Relaxed structures: P-3m1 BaMg2As2(0001) on I-42d AgAlS2(110)

7 cells of BaMg2As2(0001) on 3 of AgAlS2(110), with [1-100] along [1-10]; the film is strained by +4.3% and −1.4% in the plane and −0.6% along its normal. The learned potential PET-MAD placed the film on the substrate, for up to three pairs of terminations. DFT then relaxed up to 6 Å on each side of the interface, with the rest of the substrate held and the rest of the film rigid, and the same atoms of each slab alone.

The interface (27 Ag, 27 Al, 42 As, 21 Ba, 42 Mg and 54 S atoms), relaxed in r2SCAN+rVV10:
213
Lattice="4.9854 6.348 0 -14.6172 6.348 0 0 0 53.76" pbc="T T F"
S -8.43 3.828 7.049
S -1.895 3.828 7.049
S -9.979 10.176 7.049
S -12.161 7.224 7.713
S -5.627 7.224 7.713
S 0.907 7.224 7.713
Ag -7.832 5.989 8.03
Ag -1.298 5.989 8.03
Ag -9.381 12.337 8.03
Al -3.567 2.999 8.092
Al -11.649 9.347 8.092
Al -5.115 9.347 8.092
Ag -1.02 3.275 9.348
Ag -9.103 9.623 9.348
Ag -2.569 9.623 9.348
S -5.014 4.042 9.431
S 1.521 4.042 9.431
S -6.562 10.39 9.431
Al -11.34 6.293 9.57
Al -4.806 6.293 9.57
Al 1.729 6.293 9.57
S -1.146 0.724 9.82
S -9.229 7.072 9.82
S -2.695 7.072 9.82
S -12.458 6.973 11.427
S -5.924 6.973 11.427
S 0.61 6.973 11.427
Ag -4.029 3.14 11.623
Al -14.612 6.349 11.613
Al -8.078 6.349 11.613
Al -1.544 6.349 11.613
Ag -12.112 9.488 11.623
Ag -5.578 9.488 11.623
S -8.195 4.096 11.747
S -1.661 4.096 11.747
S -9.743 10.443 11.747
S -0.9 0.933 13.444
S -8.983 7.281 13.444
S -2.449 7.281 13.444
Al -7.309 3.174 13.622
Al -0.774 3.174 13.622
Ag -11.35 6.348 13.622
Ag -4.816 6.348 13.622
Ag 1.718 6.348 13.622
Al -8.857 9.522 13.622
S -5.162 3.828 13.8
S 1.372 3.828 13.8
S -6.71 10.176 13.8
S -8.429 3.828 15.462
S -1.895 3.828 15.462
S -9.978 10.176 15.462
Ag 0 0 15.64
Al -4.042 3.174 15.64
Al 2.493 3.174 15.64
Ag -8.083 6.348 15.64
Ag -1.549 6.348 15.64
Al -5.59 9.522 15.64
S -12.251 7.281 15.818
S -5.716 7.281 15.818
S 0.818 7.281 15.818
S -4.942 4.107 17.48
S 1.592 4.107 17.48
S -6.491 10.455 17.48
Ag -7.309 3.174 17.658
Ag -0.774 3.174 17.658
Al -11.35 6.348 17.658
Al -4.816 6.348 17.658
Al 1.718 6.348 17.658
Ag -8.857 9.522 17.658
S -1.12 0.654 17.836
S -9.203 7.002 17.836
S -2.669 7.002 17.836
S -6.018 7.101 19.409
S 0.59 7.032 19.46
S -12.487 7.095 19.479
Ag -3.939 3.19 19.641
Al -8.111 6.324 19.683
Al -1.54 6.338 19.675
Al -14.606 6.354 19.669
Ag 2.484 3.336 19.821
S -8.322 4.083 19.788
S -1.59 4.095 19.862
Ag -5.787 9.638 19.895
S -9.671 10.445 19.917
Ag -4.641 6.231 21.296
S -1.011 0.925 21.47
S -9.036 7.22 21.543
Al -2.323 9.483 21.547
Ag 1.652 6.19 21.568
Ag -11.461 6.323 21.628
S -2.386 7.23 21.551
S -5.209 3.818 21.75
Al -8.731 9.44 21.739
Al -0.85 3.162 21.773
S 1.304 3.746 22.117
S -6.652 10.186 22.256
Ag -14.207 6.18 23.161
S -2.171 3.947 23.432
S -5.879 6.982 23.375
S -8.277 3.696 23.492
S -9.996 10.148 23.486
S 0.794 7.326 23.646
Al -4.343 3.196 23.738
Al -5.301 9.025 23.837
Al -12.116 9.399 23.93
Ag -8.462 6.368 23.959
Ag -1.578 6.413 23.99
S -12.136 7.15 24.008
Mg -2.269 8.729 25.535
Mg -10.834 5.443 25.686
Mg 1.411 6.263 25.734
Mg -6.162 6.642 25.698
Mg -9.551 9.638 25.849
Mg 0.668 1.226 25.895
Mg -2.407 4.055 25.886
As -5.179 4.137 26.028
As 2.237 3.645 26.291
As -4.875 9.062 26.36
As -8.825 7.091 26.473
As -1.247 6.345 26.648
As -1.783 1.688 26.787
As -8.129 11.634 26.929
Ba -4.482 2.008 28.617
Ba -8.038 4.657 28.573
Ba -3.767 6.526 28.614
Ba -0.236 3.823 28.665
Ba 3.906 5.606 28.686
Ba -11.449 7.437 28.692
Ba -7.225 9.187 28.676
As 0.597 1.358 30.742
As -2.867 4.079 30.742
As -10.556 4.986 30.742
As 1.358 5.893 30.742
As -6.331 6.8 30.742
As -2.106 8.613 30.742
As -9.795 9.52 30.742
Mg -1.978 1.645 31.536
Mg 2.246 3.459 31.536
Mg -5.442 4.366 31.536
Mg -1.218 6.18 31.536
Mg -8.907 7.086 31.536
Mg -4.682 8.9 31.536
Mg -8.146 11.621 31.536
Mg 0.608 1.37 33.426
Mg -2.856 4.091 33.426
Mg -10.545 4.997 33.426
Mg 1.369 5.904 33.426
Mg -6.32 6.811 33.426
Mg -2.095 8.625 33.426
Mg -9.784 9.532 33.426
As -1.967 1.658 34.221
As 2.258 3.472 34.221
As -5.431 4.378 34.221
As -1.206 6.192 34.221
As -8.895 7.099 34.221
As -4.67 8.913 34.221
As -8.134 11.633 34.221
Ba -0.304 3.775 36.323
Ba -7.993 4.681 36.323
Ba 3.92 5.588 36.323
Ba -3.769 6.495 36.323
Ba -11.457 7.402 36.323
Ba 0.456 8.309 36.323
Ba -7.233 9.216 36.323
As 0.597 1.358 38.423
As -2.867 4.079 38.423
As -10.556 4.986 38.423
As 1.358 5.893 38.423
As -6.331 6.8 38.423
As -2.106 8.613 38.423
As -9.795 9.52 38.423
Mg -1.978 1.645 39.217
Mg 2.246 3.459 39.217
Mg -5.442 4.366 39.217
Mg -1.218 6.18 39.217
Mg -8.907 7.086 39.217
Mg -4.682 8.9 39.217
Mg -8.146 11.621 39.217
Mg 0.608 1.37 41.107
Mg -2.856 4.091 41.107
Mg -10.545 4.997 41.107
Mg 1.369 5.904 41.107
Mg -6.32 6.811 41.107
Mg -2.095 8.625 41.107
Mg -9.784 9.532 41.107
As -1.967 1.658 41.902
As 2.258 3.472 41.902
As -5.431 4.378 41.902
As -1.206 6.192 41.902
As -8.895 7.099 41.902
As -4.67 8.913 41.902
As -8.134 11.633 41.902
Ba -0.313 3.764 43.988
Ba -8.002 4.671 43.988
Ba 3.912 5.578 43.988
Ba -3.777 6.485 43.988
Ba -11.466 7.392 43.988
Ba 0.448 8.299 43.988
Ba -7.241 9.206 43.988
As 0.592 1.349 46.161
As -2.872 4.07 46.161
As -10.561 4.976 46.161
As 1.352 5.883 46.161
As -6.337 6.79 46.161
As -2.112 8.604 46.161
As -9.801 9.511 46.161
Mg -1.985 1.638 46.722
Mg 2.24 3.451 46.722
Mg -5.449 4.358 46.722
Mg -1.224 6.172 46.722
Mg -8.913 7.079 46.722
Mg -4.688 8.892 46.722
Mg -8.152 11.613 46.722

The strained slab of P-3m1 BaMg2As2(0001) alone (42 As, 21 Ba and 42 Mg atoms), relaxed in r2SCAN+rVV10:
105
Lattice="4.9854 6.348 0 -14.6172 6.348 0 0 0 34.56" pbc="T T F"
Mg 0.613 1.382 6.879
Mg -2.851 4.103 6.879
Mg -10.54 5.01 6.879
Mg 1.374 5.917 6.879
Mg -6.315 6.824 6.879
Mg -2.09 8.637 6.879
Mg -9.779 9.544 6.879
As -1.962 1.666 7.441
As 2.263 3.48 7.441
As -5.426 4.387 7.441
As -1.202 6.201 7.441
As -8.89 7.107 7.441
As -4.666 8.921 7.441
As -8.13 11.642 7.441
Ba -4.517 1.98 9.615
Ba -0.292 3.793 9.615
Ba -7.981 4.7 9.615
Ba 3.933 5.607 9.615
Ba -3.756 6.514 9.615
Ba -11.445 7.421 9.615
Ba -7.22 9.235 9.615
As 0.603 1.362 11.701
As -2.861 4.083 11.701
As -10.55 4.989 11.701
As 1.363 5.896 11.701
As -6.325 6.803 11.701
As -2.101 8.617 11.701
As -9.79 9.524 11.701
Mg -1.973 1.649 12.495
Mg 2.252 3.463 12.495
Mg -5.437 4.37 12.495
Mg -1.212 6.183 12.495
Mg -8.901 7.09 12.495
Mg -4.676 8.904 12.495
Mg -8.14 11.624 12.495
Mg 0.614 1.374 14.386
Mg -2.85 4.094 14.386
Mg -10.54 5.001 14.386
Mg 1.374 5.908 14.386
Mg -6.315 6.815 14.386
Mg -2.09 8.628 14.386
Mg -9.779 9.535 14.386
As -1.961 1.661 15.18
As 2.264 3.475 15.18
As -5.425 4.382 15.18
As -1.201 6.196 15.18
As -8.889 7.103 15.18
As -4.665 8.916 15.18
As -8.129 11.637 15.18
Ba -4.524 1.965 17.282
Ba -0.299 3.778 17.282
Ba -7.988 4.685 17.282
Ba 3.926 5.592 17.282
Ba -3.763 6.499 17.282
Ba -11.452 7.406 17.282
Ba -7.227 9.219 17.282
As 0.603 1.362 19.382
As -2.861 4.083 19.382
As -10.55 4.989 19.382
As 1.363 5.896 19.382
As -6.325 6.803 19.382
As -2.101 8.617 19.382
As -9.79 9.524 19.382
Mg -1.973 1.649 20.176
Mg 2.252 3.463 20.176
Mg -5.437 4.37 20.176
Mg -1.212 6.183 20.176
Mg -8.901 7.09 20.176
Mg -4.676 8.904 20.176
Mg -8.14 11.624 20.176
Mg 0.614 1.374 22.066
Mg -2.85 4.094 22.066
Mg -10.54 5.001 22.066
Mg 1.374 5.908 22.066
Mg -6.315 6.815 22.066
Mg -2.09 8.628 22.066
Mg -9.779 9.535 22.066
As -1.961 1.661 22.861
As 2.264 3.475 22.861
As -5.425 4.382 22.861
As -1.201 6.196 22.861
As -8.889 7.103 22.861
As -4.665 8.916 22.861
As -8.129 11.637 22.861
Ba -0.307 3.768 24.947
Ba -7.996 4.675 24.947
Ba 3.917 5.582 24.947
Ba -3.772 6.489 24.947
Ba -11.46 7.396 24.947
Ba 0.453 8.302 24.947
Ba -7.236 9.209 24.947
As 0.597 1.353 27.12
As -2.867 4.073 27.12
As -10.556 4.98 27.12
As 1.358 5.887 27.12
As -6.331 6.794 27.12
As -2.106 8.608 27.12
As -9.795 9.514 27.12
Mg -1.979 1.641 27.681
Mg 2.246 3.455 27.681
Mg -5.443 4.362 27.681
Mg -1.218 6.176 27.681
Mg -8.907 7.082 27.681
Mg -4.683 8.896 27.681
Mg -8.147 11.617 27.681
